Relaxed crystal structures

BaSn2Cl6 (C2/m), relaxed in optB86b-vdW:
{"group": "C2/m", "cell": {"a": 11.11, "b": 5.464, "c": 9.747, "beta": 115.31}, "sites": [["Ba", "2a", 0, 0, 0], ["Sn", "4i", 0.2199, 0, 0.6527], ["Cl", "4i", -0.0013, 0, 0.678], ["Cl", "4i", 0.2923, 0, 0.3001], ["Cl", "4i", 0.3345, 0, 0.9529]]}

SnCl2 (P31m), relaxed in r2SCAN+rVV10:
{"group": "P31m", "cell": {"a": 7.57, "c": 4.716}, "sites": [["Sn", "1a", 0, 0, 0.327], ["Sn", "2b", "1/3", "2/3", 0.7943], ["Cl", "3c", 0.2573, 0, -0.0568], ["Cl", "3c", 0.5836, 0, 0.449]]}

SnCl2 (P3), relaxed in optB86b-vdW:
{"group": "P3", "cell": {"a": 13.636, "c": 4.266}, "sites": [["Sn", "1a", 0, 0, 0.4129], ["Sn", "1b", "1/3", "2/3", 0.4331], ["Sn", "1c", "2/3", "1/3", 0.327], ["Sn", "3d", 0.283, -0.0258, 0.8935], ["Sn", "3d", 0.639, 0.0104, 0.8931], ["Cl", "3d", 0.0605, -0.1074, -0.0884], ["Cl", "3d", 0.4205, 0.5827, -0.0914], ["Cl", "3d", 0.7628, 0.2546, -0.1], ["Cl", "3d", 0.1927, -0.2019, 0.4134], ["Cl", "3d", 0.5167, 0.4541, 0.399], ["Cl", "3d", 0.9008, 0.1614, 0.4102]]}

SnCl2 (P31m), relaxed in optB86b-vdW:
{"group": "P31m", "cell": {"a": 7.577, "c": 4.674}, "sites": [["Sn", "1a", 0, 0, 0.327], ["Sn", "2b", "1/3", "2/3", 1.074], ["Cl", "3c", 0.2575, 0, -0.0764], ["Cl", "3c", 0.5887, 0, 0.4285]]}

SrSn2Cl6 (P31m), relaxed in optB86b-vdW:
{"group": "P31m", "cell": {"a": 7.578, "c": 4.589}, "sites": [["Sr", "1a", 0, 0, 0], ["Sn", "2b", "1/3", "2/3", 0.3722], ["Cl", "3c", 0.2581, 0, 0.498], ["Cl", "3c", 0.5929, 0, 0.9995]]}

CaSn2Cl6 (P3), relaxed in optB86b-vdW:
{"group": "P3", "cell": {"a": 7.318, "c": 5.132}, "sites": [["Sn", "1a", 0, 0, 0.847], ["Ca", "1b", "1/3", "2/3", 0.2571], ["Sn", "1c", "2/3", "1/3", 0.3367], ["Cl", "3d", 0.2533, -0.0446, 0.4926], ["Cl", "3d", 0.6094, 0.0262, -0.0098]]}

SnBrCl (P63mc), relaxed in optB86b-vdW:
{"group": "P6_3mc", "cell": {"a": 5.02, "c": 8.025}, "sites": [["Sn", "2b", "1/3", "2/3", 0], ["Cl", "2b", "1/3", "2/3", 0.3363], ["Br", "2a", 0, 0, 0.0993]]}

SnCl2 (Amm2), relaxed in optB86b-vdW:
{"group": "Amm2", "cell": {"a": 4.251, "b": 13.865, "c": 7.794}, "sites": [["Sn", "2a", 0, 0, -0.046], ["Sn", "4e", 0.5, 0.1586, 0.4603], ["Cl", "2a", 0, 0, 0.5994], ["Cl", "4d", 0, 0.194, 0.2421], ["Cl", "2b", 0.5, 0, 0.2584], ["Cl", "4e", 0.5, 0.1318, -0.1189]]}

SnBrCl (Amm2), relaxed in optB86b-vdW:
{"group": "Amm2", "cell": {"a": 4.302, "b": 14.507, "c": 8.073}, "sites": [["Sn", "2a", 0, 0, 0], ["Sn", "4e", 0.5, 0.1518, 0.487], ["Br", "2a", 0, 0, 0.6322], ["Cl", "4d", 0, 0.1862, 0.2831], ["Cl", "2b", 0.5, 0, 0.2885], ["Br", "4e", 0.5, 0.1363, -0.0821]]}

SnBrCl (Pmc21), relaxed in r2SCAN+rVV10:
{"group": "Pmc2_1", "cell": {"a": 4.353, "b": 9.639, "c": 8.191}, "sites": [["Sn", "2a", 0, 0.8597, 0.335], ["Sn", "2b", 0.5, 0.6723, 0.823], ["Cl", "2a", 0, 0.1768, 0.1549], ["Cl", "2a", 0, 0.6182, 0.021], ["Br", "2b", 0.5, 0.3316, 0.8671], ["Br", "2b", 0.5, 0.9273, 0.9852]]}

SnBrCl (Amm2), relaxed in optB86b-vdW:
{"group": "Amm2", "cell": {"a": 4.281, "b": 14.871, "c": 8.087}, "sites": [["Sn", "2a", 0, 0, 0], ["Sn", "4e", 0.5, 0.1536, 0.5223], ["Cl", "2a", 0, 0, 0.6644], ["Cl", "4d", 0, 0.1891, 0.3219], ["Br", "2b", 0.5, 0, 0.3178], ["Br", "4e", 0.5, 0.1367, -0.0565]]}

Sn3Br2Cl4 (Amm2), relaxed in optB86b-vdW:
{"group": "Amm2", "cell": {"a": 4.286, "b": 14.6, "c": 7.936}, "sites": [["Sn", "2a", 0, 0, 0], ["Sn", "4e", 0.5, 0.1493, 0.5064], ["Cl", "2a", 0, 0, 0.6502], ["Cl", "4d", 0, 0.1852, 0.3014], ["Cl", "2b", 0.5, 0, 0.3077], ["Br", "4e", 0.5, 0.1369, -0.0691]]}

Sn3Br2Cl4 (Amm2), relaxed in r2SCAN+rVV10:
{"group": "Amm2", "cell": {"a": 4.263, "b": 14.628, "c": 8.032}, "sites": [["Sn", "2a", 0, 0, 0], ["Sn", "4e", 0.5, 0.1493, 0.5107], ["Cl", "2a", 0, 0, 0.6634], ["Cl", "4d", 0, 0.1841, 0.3125], ["Cl", "2b", 0.5, 0, 0.3226], ["Br", "4e", 0.5, 0.1368, -0.0578]]}

Sn3Br2Cl4 (Pnma), relaxed in optB86b-vdW:
{"group": "Pnma", "cell": {"a": 8.168, "b": 12.423, "c": 9.785}, "sites": [["Sn", "4c", 0.3501, 0.25, 0.1622], ["Sn", "8d", 0.3524, 0.5858, 0.1637], ["Cl", "4c", 0.1581, 0.25, 0.4466], ["Cl", "8d", 0.1554, 0.5842, 0.4453], ["Cl", "4c", 0.0067, 0.25, 0.8134], ["Br", "8d", -0.0019, 0.5832, 0.8288]]}

Sn3Br2Cl4 (Amm2), relaxed in optB86b-vdW:
{"group": "Amm2", "cell": {"a": 4.29, "b": 13.501, "c": 8.301}, "sites": [["Sn", "2a", 0, 0, 0], ["Sn", "4e", 0.5, 0.1605, 0.4681], ["Cl", "2b", 0.5, 0, 0.7807], ["Cl", "4e", 0.5, 0.1265, 0.1568], ["Cl", "2a", 0, 0, 0.4391], ["Br", "4d", 0, 0.2104, 0.8438]]}

Sn3ICl5 (Amm2), relaxed in optB86b-vdW:
{"group": "Amm2", "cell": {"a": 4.349, "b": 13.445, "c": 8.552}, "sites": [["Sn", "2a", 0, 0, 0], ["Sn", "4e", 0.5, 0.1817, 0.461], ["Cl", "2b", 0.5, 0, 0.8025], ["Cl", "4e", 0.5, 0.1336, 0.1591], ["I", "2a", 0, 0, 0.4546], ["Cl", "4d", 0, 0.2046, 0.8513]]}

SnBrCl (Amm2), relaxed in optB86b-vdW:
{"group": "Amm2", "cell": {"a": 4.357, "b": 13.594, "c": 8.272}, "sites": [["Sn", "2a", 0, 0, 0], ["Sn", "4e", 0.5, 0.167, 0.468], ["Cl", "2b", 0.5, 0, 0.7863], ["Cl", "4e", 0.5, 0.1279, 0.1556], ["Br", "2a", 0, 0, 0.4415], ["Br", "4d", 0, 0.2081, 0.8395]]}
